Relaxed structures: amorphous SiO2/HfO2 with an oxide layer of 75% W and 25% Zr

Each slab has the added oxide between SiO2 below and HfO2 above. Learned potentials melted, quenched and relaxed it. DFT then relaxed only its middle, for up to 12 steps.

A slab (Hf24O118Si24W6Zr2), relaxed in r2SCAN:
174
Lattice="10.5 0 0 0 10.5 0 0 0 30" pbc="T T F"
O 0.84 8.941 5.02
O 9.098 7.178 5.262
O 5.346 7.885 5.339
O 3.725 9.862 5.283
O 8.989 4.465 5.525
O 6.382 10.398 5.474
O 1.665 0.791 5.587
O 8.192 1.866 5.68
O 4.191 5.452 5.715
O 6.791 5.821 5.74
Si 2.143 9.735 5.724
O 2.261 3.598 5.751
Si 9.937 8.491 5.799
Si 5.168 9.394 5.907
O 8.937 9.77 5.889
Si 8.383 5.905 6.009
Si 5.375 6.476 6.138
Si 7.77 0.373 6.188
Si 1.586 2.216 6.349
Si 9.028 3.075 6.376
Si 2.922 4.879 6.543
O 0.037 2.566 6.555
O 1.899 6.135 6.782
O 2.336 8.826 7.085
O 10.449 7.977 7.253
O 5.347 9.317 7.535
O 8.534 5.994 7.634
Si 1.474 7.513 7.562
O 2.355 1.893 7.735
O 5.153 6.781 7.735
O 7.542 0.557 7.783
O 8.458 3.424 7.874
O 3.437 4.273 7.974
Si 5.214 8.133 8.65
Si 8.52 4.809 8.745
Si 2.932 2.97 8.789
O 1.627 7.204 9.125
Si 7.928 0.806 9.304
O 9.541 0.875 9.451
O 3.939 8.626 9.513
O 9.87 4.938 9.633
O 4.037 2.236 9.71
O 1.715 3.416 9.743
O 7.298 4.895 9.807
O 6.313 7.798 9.811
O 0.737 9.453 10.042
O 7.178 2.027 10.081
O 7.506 10.034 10.217
Si 1.185 7.945 10.494
Si 10.439 0.228 10.646
Si 3.674 9.03 11.061
O 3.385 0.111 11.198
Si 3.844 1.659 11.226
Si 10.155 5.389 11.172
O 0.187 6.914 11.23
O 0.676 1.512 11.268
Si 1.381 2.966 11.258
Si 7.286 5.011 11.436
Si 6.245 7.746 11.452
O 2.392 8.184 11.53
Si 6.762 2.067 11.667
Si 7.999 9.967 11.775
O 9.603 10.023 11.847
O 0.591 4.241 11.86
O 6.253 6.18 11.873
O 4.927 8.543 11.945
O 5.229 1.742 11.985
O 2.792 2.633 12.001
O 8.751 5.435 11.958
O 6.972 3.594 12.141
O 7.459 8.517 12.231
O 7.533 0.872 12.455
O 10.006 2.628 14.177
O 10.318 5.591 14.372
O 3.004 7.09 14.432
O 0.519 8.32 15.002
O 6.578 0.913 15.222
W 10.065 3.868 15.321
O 5.439 8.162 15.311
W 9.962 7.067 15.411
O 1.761 4.069 15.47
O 8.283 7.732 15.502
O 4.726 4.3 15.585
O 8.288 4.369 15.574
W 3.687 8 15.686
O 2.795 9.607 15.921
O 2.713 1.619 16.119
W 3.255 3.396 16.194
Zr 6.583 4.202 16.748
W 6.553 0.945 16.924
O 10.214 3.047 16.896
Zr 6.819 8.217 16.898
O 10.315 6.389 17.02
O 5.152 2.413 17.08
O 0.353 10.206 17.066
O 6.327 6.22 17.178
O 3.671 6.992 17.183
W 2.009 0.266 17.331
O 7.604 2.429 17.336
O 5.309 9.976 17.258
O 7.891 10.077 17.357
O 3.115 3.762 17.893
O 2.464 9.429 18.448
O 8.423 7.819 18.518
O 1.152 1.557 18.553
O 8.591 4.648 18.721
Hf 9.514 9.621 18.692
O 3.537 1.028 18.762
O 5.909 4.372 18.767
O 5.967 8.178 18.85
Hf 4.816 6.362 18.878
Hf 9.881 2.928 18.983
O 0.645 4.623 18.983
O 0.371 8.109 19.034
O 6.062 1.075 19.128
O 9.104 1.066 19.132
Hf 9.928 6.283 19.143
Hf 4.666 2.742 19.257
Hf 4.592 9.756 19.365
O 3.712 7.795 19.802
O 3.636 5.156 19.853
Hf 2 1.105 20.408
Hf 7.306 4.579 20.379
Hf 7.294 7.981 20.431
Hf 1.877 8.347 20.405
Hf 7.521 1.071 20.492
Hf 1.951 4.478 20.482
O 8.426 9.654 20.457
O 3.171 2.767 20.63
O 8.449 2.917 20.587
O 5.972 6.306 20.73
O 8.55 6.334 20.678
O 0.622 10.006 20.74
O 0.608 2.782 20.824
O 0.922 6.387 20.828
O 5.92 2.916 20.897
O 5.938 9.755 20.92
O 3.193 10.007 20.853
O 1.811 1.106 22.539
O 7.06 1.117 22.531
O 1.813 4.612 22.538
O 7.063 4.603 22.531
O 1.809 8.108 22.539
O 7.057 8.105 22.53
O 4.533 1.11 22.726
O 9.786 1.11 22.725
O 4.536 4.609 22.724
O 9.788 4.611 22.73
O 4.532 8.11 22.726
O 9.783 8.11 22.725
Hf 0.405 2.86 23.021
Hf 5.656 2.86 23.016
Hf 0.404 6.361 23.023
Hf 5.652 6.36 23.013
Hf 0.403 9.86 23.021
Hf 5.649 9.86 23.014
Hf 3.071 1.108 24.121
Hf 8.318 1.109 24.115
Hf 3.073 4.608 24.119
Hf 8.318 4.607 24.117
Hf 3.067 8.108 24.122
Hf 8.316 8.108 24.114
O 1.782 2.861 24.491
O 4.223 2.859 24.544
O 7.029 2.861 24.492
O 9.47 2.858 24.545
O 1.779 6.361 24.495
O 4.222 6.358 24.542
O 7.027 6.357 24.483
O 9.468 6.361 24.546
O 1.776 9.858 24.493
O 4.219 9.859 24.546
O 7.026 9.861 24.479
O 9.466 9.859 24.543

A slab (Hf24O118Si24W6Zr2), relaxed in r2SCAN:
174
Lattice="10.5 0 0 0 10.5 0 0 0 30" pbc="T T F"
O 9.739 0.756 5
O 1.187 9.284 5.13
O 9.006 8.667 5.328
O 8.738 3.546 5.427
O 8.251 6.157 5.412
Si 10.173 9.781 5.586
O 3.973 8.956 5.729
O 6.047 0.08 5.845
O 2.245 6.961 5.787
Si 9.345 2.083 5.911
O 5.645 2.652 5.936
O 3.972 4.904 5.936
O 6.487 8.022 5.998
Si 2.411 8.58 6.002
Si 8.047 7.609 6.125
Si 8.325 4.835 6.349
Si 5.438 9.182 6.404
O 3.032 2.526 6.455
Si 6.451 1.424 6.649
O 0.265 2.458 6.577
Si 4.377 3.445 6.568
Si 2.793 5.747 6.715
O 8.058 1.578 6.771
Si 1.647 2.975 7.209
O 1.712 4.614 7.187
O 6.914 4.845 7.195
O 10.213 9.863 7.207
O 9.506 5.06 7.461
O 2.159 9.079 7.537
O 8.411 7.379 7.734
O 3.34 6.514 8.028
O 5.422 9.258 8.048
O 4.755 3.789 8.129
O 0.404 7.352 8.131
O 5.941 1.275 8.182
Si 0.667 8.96 8.151
Si 9.608 6.411 8.359
O 1.731 2.239 8.638
Si 6.05 4.673 8.576
Si 5.669 10.451 9.144
O 5.549 6.087 9.197
Si 4.021 6.557 9.459
O 7.008 4.11 9.699
O 0.653 9.54 9.658
O 9.579 5.822 9.878
O 3.946 8.038 10.095
O 6.794 9.741 10.137
O 4.565 0.538 10.201
Si 1.838 2.593 10.194
O 0.908 3.9 10.432
O 3.261 5.582 10.516
O 3.403 2.828 10.559
Si 10.01 4.591 10.872
O 1.264 1.308 11.001
O 8.93 3.259 10.98
Si 7.278 3.464 11.134
Si 1.052 10.2 11.089
Si 4.547 1.846 11.217
O 6.133 2.325 11.242
Si 3.671 8.541 11.624
Si 6.672 9.056 11.612
O 2.445 9.579 11.64
O 7.122 7.417 11.768
Si 3.475 5.674 12.128
O 5.126 9.125 12.081
O 10.323 9.909 12.094
O 5.12 5.423 12.269
O 9.999 5.047 12.396
O 7.334 4.362 12.502
O 3.25 7.238 12.51
O 7.708 9.72 12.63
O 4.061 1.766 12.743
O 2.838 4.566 13.041
O 8.908 1.45 13.07
W 6.568 6.204 13.061
Si 9.125 10.375 13.072
Zr 9.447 3.333 13.428
O 0.779 2.956 13.662
Hf 2.716 2.729 13.896
O 5.61 7.283 14.01
O 1.376 8.637 14.287
O 2.093 0.837 14.396
O 7.549 5.789 14.617
O 4.107 9.532 14.555
O 9.461 9.753 14.589
W 2.344 9.732 15.149
O 9.024 2.917 15.418
O 7.136 9.142 15.601
O 3.33 3.251 15.765
Zr 5.116 8.674 16.007
W 8.835 8.984 16.17
O 6.457 3.969 16.422
W 7.054 5.561 16.523
O 5.616 6.619 16.504
O 3.109 8.271 16.522
O 9.148 5.127 16.578
O 0.939 3.044 16.724
O 1.512 10.211 16.788
O 8.192 7.372 16.9
O 10.452 7.994 16.927
W 9.729 3.342 17.009
O 2.093 5.519 17.096
O 4.98 10.313 17.149
W 2.729 3.95 17.354
O 8.822 10.144 17.472
Hf 1.738 8.62 17.945
O 9.117 2.04 18.035
Hf 9.608 6.459 18.176
O 4.257 4.223 18.299
O 7.48 5.59 18.405
O 10.103 4.478 18.717
O 6.486 8.803 18.84
O 2.045 3.302 19.026
Hf 5.164 10.304 19.063
O 0.829 7.099 19.207
O 3.523 8.997 19.165
O 0.307 9.644 19.293
Hf 9.22 0.441 19.408
O 7.344 3.265 19.712
O 7.237 0.507 19.984
O 4.772 1.677 19.991
O 8.806 7.077 20.049
O 3.48 6.031 20.233
Hf 3.643 4.094 20.276
Hf 7.303 5.168 20.36
O 10.18 1.728 20.457
Hf 0.191 3.575 20.485
Hf 7.165 8.414 20.61
Hf 0.155 8.244 20.733
O 6.067 6.767 20.763
Hf 3.844 7.851 20.821
Hf 6.451 2.136 20.904
O 5.528 4.135 21.23
O 5.356 9.347 21.203
O 8.991 9.461 21.165
O 1.898 4.175 21.325
O 9.045 4.52 21.278
O 2.016 8.74 21.29
O 0.189 2.894 22.899
O 3.714 2.895 22.902
O 7.202 2.893 22.905
O 0.204 8.145 22.898
O 3.724 8.147 22.895
O 7.213 8.144 22.9
O 0.204 0.173 23.091
O 3.709 0.174 23.089
O 7.207 0.174 23.097
O 0.206 5.42 23.098
O 3.711 5.422 23.098
O 7.207 5.423 23.104
Hf 1.956 4.314 23.382
Hf 5.459 4.309 23.391
Hf 8.953 4.308 23.388
Hf 1.958 9.564 23.375
Hf 5.46 9.559 23.379
Hf 8.955 9.559 23.381
Hf 0.201 1.646 24.483
Hf 3.706 1.645 24.483
Hf 7.204 1.646 24.49
Hf 0.21 6.898 24.484
Hf 3.714 6.9 24.483
Hf 7.212 6.9 24.49
O 1.948 2.944 24.849
O 1.965 8.198 24.847
O 1.954 0.505 24.901
O 5.451 0.499 24.906
O 8.956 0.5 24.908
O 5.453 2.942 24.868
O 8.947 2.943 24.866
O 1.96 5.758 24.907
O 5.459 5.754 24.915
O 8.963 5.752 24.912
O 5.464 8.196 24.858
O 8.96 8.195 24.86

A slab (Hf24O118Si24W6Zr2), relaxed in r2SCAN:
174
Lattice="10.5 0 0 0 10.5 0 0 0 30" pbc="T T F"
O 0.157 7.94 5.128
O 8.508 2.124 5.16
O 2.84 7.321 5.21
O 8 7.351 5.171
O 0.565 1.267 5.315
O 2.162 9.77 5.324
O 5.884 2.443 5.4
O 5.411 6.386 5.375
O 3.276 1.653 5.531
O 7.429 4.682 5.529
O 9.048 9.944 5.526
Si 1.643 8.293 5.707
Si 9.534 1 5.793
Si 7.337 3.072 5.834
Si 6.974 6.236 5.847
Si 9.2 8.319 5.777
Si 1.981 0.748 5.94
Si 3.934 6.487 6.07
Si 4.66 1.943 6.35
O 3.195 5.057 6.295
O 4.979 0.571 7.165
O 1.437 8.235 7.304
O 9.583 1.3 7.397
O 7.467 2.858 7.442
O 4.41 3.12 7.439
O 7.012 6.582 7.448
O 9.196 7.953 7.38
O 4.149 7.168 7.511
O 1.915 0.639 7.585
Si 3.121 4.091 7.583
O 1.792 3.168 7.715
O 7.395 0.229 8.012
Si 8.22 1.629 8.2
Si 5.835 0.018 8.418
Si 8.152 7.243 8.408
Si 1.863 1.843 8.677
Si 1.636 8.54 8.839
O 3.42 4.958 8.896
Si 3.519 6.567 8.978
O 5.527 9.1 9.134
O 2.012 7.043 9.296
O 7.832 8.418 9.445
O 0.269 9.146 9.431
O 2.869 9.441 9.4
O 0.482 1.88 9.528
O 9.062 6.318 9.46
O 5.595 1.12 9.645
O 8.4 2.027 9.725
O 2.858 1.463 9.891
O 4.29 6.929 10.327
Si 6.581 8.723 10.369
Si 9.763 1.796 10.553
Si 2.83 10.492 10.644
Si 9.612 6.564 10.99
Si 0.02 9.486 10.997
O 9.642 0.321 11.235
Si 5.614 0.71 11.216
O 0.639 6.077 11.345
O 6.712 10.005 11.326
O 6.414 7.478 11.383
O 9.7 8.155 11.51
O 1.529 9.969 11.527
O 4.147 0.051 11.577
O 9.832 2.987 11.594
Si 4.953 6.905 11.792
O 8.766 5.506 11.929
O 6.075 1.782 12.314
O 5.054 5.387 12.341
O 3.369 3.069 12.493
Si 9.363 4.135 12.613
Si 1.005 5.81 12.909
O 4.287 7.869 12.932
O 2.582 5.68 13.088
O 0.229 4.48 13.413
W 3.932 4.34 13.454
O 8.28 3.496 13.597
O 0.415 6.954 13.897
Zr 6.839 2.322 14.037
O 7.744 0.317 14.289
O 5.375 3.592 14.32
O 6.449 8.254 14.659
Zr 4.191 8.005 14.892
O 2.972 4.106 15.142
O 4.434 6.055 15.103
O 9.455 8.642 15.212
W 7.767 9.3 15.2
O 2.149 8.168 15.34
W 0.486 7.419 15.747
O 6.169 1.587 15.969
O 9.569 6.105 16.137
O 4.597 9.663 16.169
O 7.764 3.902 16.305
O 1.496 5.881 16.442
W 3.237 5.389 16.471
O 7.232 9.726 16.842
W 5.371 0.508 17.085
W 8.639 4.991 17.303
O 3.837 7.039 17.274
O 0.319 8.143 17.37
O 3.967 1.481 17.535
O 7.24 6.334 17.643
O 3.703 4.26 17.726
O 10.104 3.921 17.796
O 6.126 0.693 18.788
O 1.778 1.43 19.058
O 8.113 4.185 19.098
O 9.206 6.502 19.09
Hf 7.356 7.699 19.124
O 5.461 8.655 19.093
O 8.906 1.484 19.163
Hf 3.445 2.67 19.244
O 1.853 6.641 19.183
Hf 3.53 7.829 19.183
O 8.914 9.048 19.218
O 1.996 9.168 19.174
Hf 0.157 2.59 19.351
O 5.42 3.409 19.362
O 1.821 3.888 19.372
Hf 0.216 7.839 19.483
Hf 7.172 2.422 19.627
O 3.952 6.258 20.429
O 3.865 1.024 20.485
O 6.986 6.285 20.532
Hf 1.972 0.024 20.634
Hf 5.446 4.915 20.744
Hf 8.909 5.236 20.713
Hf 1.972 5.309 20.703
Hf 5.497 10.148 20.666
Hf 8.947 10.454 20.692
O 0.184 1.056 20.903
O 10.365 3.748 21.018
O 0.194 6.327 21.04
O 7.129 1.023 21.06
O 3.716 9.008 21.104
O 7.171 8.973 21.114
O 0.198 9.065 21.134
O 3.63 3.805 21.155
O 7.189 3.751 21.25
O 1.91 4.913 22.807
O 5.407 4.92 22.804
O 8.908 4.914 22.802
O 1.91 10.162 22.806
O 5.408 10.169 22.802
O 8.905 10.165 22.803
O 1.907 2.384 22.998
O 5.407 2.392 22.997
O 8.909 2.387 22.998
O 1.907 7.634 23
O 5.407 7.642 23.003
O 8.908 7.637 22.993
Hf 0.159 3.501 23.288
Hf 3.657 3.505 23.288
Hf 7.158 3.506 23.285
Hf 0.158 8.751 23.285
Hf 3.656 8.754 23.29
Hf 7.158 8.756 23.286
Hf 1.907 0.915 24.39
Hf 5.407 0.919 24.387
Hf 8.906 0.916 24.388
Hf 1.907 6.165 24.391
Hf 5.407 6.168 24.391
Hf 8.907 6.167 24.385
O 0.157 2.063 24.817
O 3.657 2.064 24.814
O 7.156 2.066 24.811
O 0.157 4.871 24.759
O 3.659 4.873 24.763
O 7.158 4.873 24.759
O 0.155 7.314 24.814
O 3.655 7.314 24.818
O 7.16 7.316 24.813
O 0.156 10.121 24.757
O 3.659 10.123 24.763
O 7.158 10.123 24.761

A slab (Hf24O118Si24W6Zr2), relaxed in r2SCAN:
174
Lattice="10.5 0 0 0 10.5 0 0 0 31" pbc="T T F"
O 2.934 7.616 5.43
O 2.021 5.082 5.583
O 2.283 10.496 5.798
O 10.009 3.853 5.949
O 4.697 5.555 5.988
Si 3.159 6.142 6.114
O 1.854 2.555 6.203
O 7.084 4.106 6.204
Si 2.674 8.983 6.312
Si 1.091 3.98 6.382
O 6.705 0.15 6.562
Si 2.622 1.268 6.782
O 4.266 1.364 6.769
Si 8.585 3.684 6.795
O 9.384 10.019 6.759
Si 6.032 5.204 6.878
O 4.204 9.258 6.889
O 8.49 2.088 7.139
O 6.965 6.523 7.131
O 1.292 8.655 7.143
Si 5.177 0.056 7.169
Si 8.154 0.487 7.29
O 9.471 7.399 7.362
Si 10.236 8.835 7.554
O 2.877 6.383 7.701
O 1.141 4.42 7.948
O 8.774 4.814 7.975
Si 8.352 6.4 7.994
O 2.164 1.002 8.341
O 5.543 4.683 8.352
O 5.476 10.496 8.732
Si 2.068 5.465 8.764
O 8.065 0.122 8.868
O 10.206 9.215 9.135
O 0.022 1.353 9.491
O 7.993 6.541 9.53
O 3.18 4.704 9.591
Si 9.485 0.118 9.734
O 1.025 6.324 9.661
Si 1.6 1.081 9.842
Si 4.776 4.583 9.774
Si 6.065 9.933 10.152
O 7.233 8.774 10.391
O 4.89 3.203 10.613
O 2.484 2.091 10.709
O 5.228 5.796 10.752
Si 8.029 7.434 10.845
O 1.577 10.243 10.754
O 4.764 9.307 10.908
O 6.581 0.615 11.114
Si 0.547 6.759 11.152
O 9.08 0.425 11.258
O 9.592 7.482 11.257
Si 3.66 2.752 11.618
O 1.615 7.836 11.668
O 0.629 5.444 12.098
O 7.231 6.729 12.065
Si 1.664 9.373 12.106
Si 7.76 0.604 12.239
O 2.939 4.057 12.232
Si 5.694 6.306 12.19
Si 4.578 9.177 12.517
O 4.258 1.892 12.832
O 4.801 7.546 12.788
O 3.063 9.601 12.86
Si 1.796 4.835 13.045
O 7.271 1.791 13.231
O 0.508 9.688 13.184
O 8.332 10.003 13.342
O 5.605 9.971 13.43
O 5.352 5.328 13.477
O 2.635 6.083 13.668
Si 9.767 10.251 14.033
O 1.097 3.776 14.068
Zr 5.576 1.365 14.242
O 10.073 1.355 14.255
O 8.848 7.117 14.336
W 4.244 6.258 14.708
O 3.737 8.066 15.018
W 0.181 2.734 15.378
O 4.107 0.165 15.518
O 9.693 9.467 15.479
O 5.114 2.796 15.627
O 9.458 3.845 15.731
O 3.387 5.083 15.724
W 9.325 7.662 15.86
O 5.542 6.403 16.006
O 0.318 6.677 16.103
O 6.67 0.476 16.209
O 1.914 2.773 16.335
W 3.519 9.273 16.388
O 10.37 1.59 16.847
Hf 3.849 3.471 16.85
O 7.943 7.176 16.937
O 1.924 9.973 16.877
O 2.596 7.539 17.175
Zr 1.585 1.26 17.795
O 4.656 9.102 17.779
W 6.978 0.455 17.945
O 1.205 5.122 17.89
Hf 6.449 6.152 17.929
O 3.545 1.814 18.023
W 1.145 6.838 17.974
O 10.299 8.224 17.962
O 4.798 4.794 18.116
O 8.136 1.753 18.319
O 7.616 4.746 18.52
O 7.769 9.466 18.544
O 5.631 0.896 19.028
O 1.016 1.696 19.649
O 5.255 6.872 19.597
O 2.406 7.004 19.554
O 2.872 3.58 19.719
O 10.373 6.561 19.715
O 10.045 3.569 19.816
O 7.801 6.975 19.802
Hf 9.28 8.51 19.812
Hf 3.897 8.648 19.784
O 9.993 10.387 19.839
O 2.797 10.301 19.877
Hf 9.256 1.706 20.042
Hf 4.083 1.886 20.047
Hf 8.866 5.128 20.012
Hf 4.231 5.092 20.141
O 5.346 3.527 20.529
O 5.539 9.268 20.748
Hf 1.264 3.416 21.108
O 0.52 8.603 21.108
Hf 1.123 0.085 21.239
O 7.89 1.169 21.345
Hf 1.314 6.79 21.345
Hf 6.481 7.502 21.312
O 2.586 1.754 21.54
O 2.704 5.159 21.512
O 7.957 4.429 21.644
O 3.308 8.08 21.617
O 8.043 8.9 21.557
O 5.112 1.466 21.802
O 10.47 1.777 21.837
O 0.072 5.129 21.786
O 5.296 5.696 22.159
Hf 6.404 0.002 22.4
Hf 6.283 3.497 22.496
O 7.761 6.813 22.856
O 5.764 8.364 23.093
O 2.237 10.172 23.091
O 1.872 3.528 23.216
O 2.091 6.788 23.231
O 10.248 10.147 23.215
Hf 3.448 1.536 23.353
Hf 9.054 1.393 23.505
O 7.13 2.108 23.523
O 4.496 3.354 23.506
Hf 3.391 5.149 23.531
Hf 9.087 5.216 23.471
O 10.133 7.006 23.469
Hf 3.679 8.572 23.54
O 9.742 3.312 23.71
O 4.675 10.496 23.778
Hf 8.75 8.515 23.876
O 7.747 10.309 23.874
O 7.178 4.728 24.25
Hf 6.304 6.592 24.329
O 4.309 6.739 24.591
Hf 1.055 10.245 24.804
Hf 0.879 3.36 24.91
Hf 0.994 6.898 24.93
O 2.267 1.577 25.016
O 10.263 1.395 25.198
O 2.26 5.003 25.239
O 2.348 8.624 25.17
O 10.284 5.186 25.251
O 7.58 7.719 25.281
O 10.321 8.656 25.355

A slab (Hf24O118Si24W6Zr2), relaxed in r2SCAN:
174
Lattice="10.5 0 0 0 10.5 0 0 0 31" pbc="T T F"
O 0.076 7.246 5.414
O 2.615 6.814 5.59
O 7.717 6.801 5.944
O 3.907 4.44 5.995
O 5.443 2.107 6.081
O 6.523 4.466 6.132
O 1.752 9.341 6.056
O 3.986 0.092 6.241
O 5.176 6.732 6.233
Si 1.427 7.761 6.166
Si 9.23 7.217 6.344
Si 3.738 6.014 6.423
O 6.92 10.473 6.426
O 9.103 8.836 6.529
Si 5.208 3.607 6.558
Si 6.545 5.991 6.7
Si 5.449 0.635 6.76
Si 2.524 10.424 6.988
O 1.488 1.186 7.214
Si 8.323 10.082 7.197
O 9.348 0.839 7.399
O 10.342 3.313 7.428
O 9.539 5.99 7.388
O 1.266 7.563 7.783
Si 0.108 1.765 7.908
O 3.376 6.123 8.008
O 5.057 3.62 8.174
Si 10.142 4.735 8.208
O 5.37 0.556 8.38
O 6.45 5.825 8.35
O 2.964 9.984 8.507
O 7.96 9.428 8.624
O 1.083 5.178 8.819
Si 2.001 6.512 8.779
Si 5.653 4.68 9.238
O 9.029 4.558 9.287
Si 4.172 0.146 9.386
O 0.055 1.778 9.514
O 3.372 1.448 9.935
Si 7.595 8.906 10.108
O 2.181 7.148 10.198
O 6.865 4.201 10.352
O 4.58 5.196 10.371
O 6.246 7.965 10.409
O 8.955 8.219 10.714
O 4.599 9.844 10.679
Si 8.441 4.492 10.753
O 7.198 10.261 10.888
Si 10.262 1.999 11.092
O 2.765 3.568 11.153
Si 2.764 1.978 11.326
O 9.426 3.363 11.429
Si 5.076 8.533 11.489
O 9.25 0.938 11.731
O 1.22 1.686 11.744
Si 3.841 4.609 11.716
O 8.803 5.813 11.654
Si 2.241 7.092 11.799
Si 9.421 7.291 11.986
O 3.597 8.021 12.03
Si 7.696 0.719 12.068
O 6.606 1.923 12.182
O 0.606 7.308 12.214
O 2.85 5.709 12.403
O 3.835 1.515 12.461
O 4.858 3.837 12.761
O 5.941 8.619 12.863
Si 5.207 2.228 12.998
O 8.563 7.88 13.28
O 7.739 10.417 13.465
Si 7.323 8.864 13.718
O 1.862 0.331 14.247
O 5.439 1.556 14.458
O 6.811 8.996 15.249
O 1.382 2.913 15.264
W 1.894 1.176 15.712
Zr 5.663 0.041 15.758
O 4.149 8.93 15.786
O 4.202 6.07 15.868
O 3.635 0.935 16.286
O 0.501 5.565 16.432
O 0.539 0.382 16.66
O 7.243 1.16 16.675
O 7.489 6.805 16.654
W 3.99 7.475 16.808
W 0.975 3.883 16.926
O 9.995 3.212 17.408
O 10.249 8.415 17.447
O 2.179 2.444 17.597
O 2.364 7.369 17.588
O 5.415 10.42 17.962
O 5.309 7.606 18.089
O 6.049 5.02 18.278
W 7.293 6.34 18.267
Hf 0.565 6.645 18.266
W 0.147 9.942 18.331
O 9.036 0.167 18.402
Zr 3.677 1.347 18.43
O 1.686 4.77 18.445
W 7.108 1.37 18.452
O 2.151 10.244 18.467
O 5.594 2.408 18.571
O 9.035 5.715 18.562
O 8.056 2.683 19.194
O 7.263 7.772 19.529
O 0.646 8.361 19.672
Hf 5.551 9.034 19.701
O 6.924 0.254 19.994
O 3.611 2.924 19.96
O 3.733 8.272 20.087
O 0.468 0.32 20.152
O 3.966 0.313 20.217
Hf 5.416 4.3 20.173
O 3.801 5.498 20.2
O 0.397 5.79 20.226
O 0.339 3.16 20.261
Hf 9.192 4.334 20.42
O 7.29 5.246 20.412
Hf 2.196 9.563 20.544
Hf 2.059 4.254 20.559
O 5.766 2.763 21.445
O 5.711 8.066 21.559
Hf 0.235 1.639 21.69
O 8.848 2.802 21.709
Hf 3.841 6.898 21.7
Hf 7.365 6.889 21.71
O 9.002 7.992 21.733
Hf 7.36 1.351 21.798
Hf 3.93 1.675 21.769
Hf 0.236 7.098 21.785
O 2.033 8.075 21.941
O 2.121 2.777 21.977
O 5.474 5.531 22.138
O 9.201 5.477 22.146
O 2.149 0.297 22.169
O 9.094 0.365 22.229
O 2.129 5.53 22.176
O 5.57 0.384 22.294
O 3.832 1.459 23.85
O 7.338 1.455 23.848
O 0.344 6.707 23.831
O 3.827 6.708 23.833
O 7.338 6.701 23.829
O 0.341 1.46 23.851
O 0.339 4.178 24.043
O 3.839 4.178 24.043
O 7.339 4.173 24.034
O 0.342 9.432 24.033
O 3.838 9.432 24.033
O 7.339 9.428 24.027
Hf 5.59 0.045 24.326
Hf 9.091 0.045 24.326
Hf 2.09 0.051 24.331
Hf 2.089 5.295 24.322
Hf 5.59 5.289 24.317
Hf 9.089 5.289 24.317
Hf 0.339 2.708 25.438
Hf 3.839 2.709 25.437
Hf 7.339 2.706 25.434
Hf 0.341 7.955 25.418
Hf 3.838 7.957 25.419
Hf 7.34 7.954 25.413
O 2.088 1.413 25.813
O 5.59 1.41 25.803
O 9.089 1.408 25.806
O 2.088 6.662 25.796
O 5.588 6.661 25.784
O 9.091 6.658 25.785
O 2.09 9.105 25.85
O 5.591 9.101 25.845
O 9.088 9.098 25.843
O 2.089 3.857 25.856
O 5.593 3.855 25.856
O 9.086 3.853 25.855
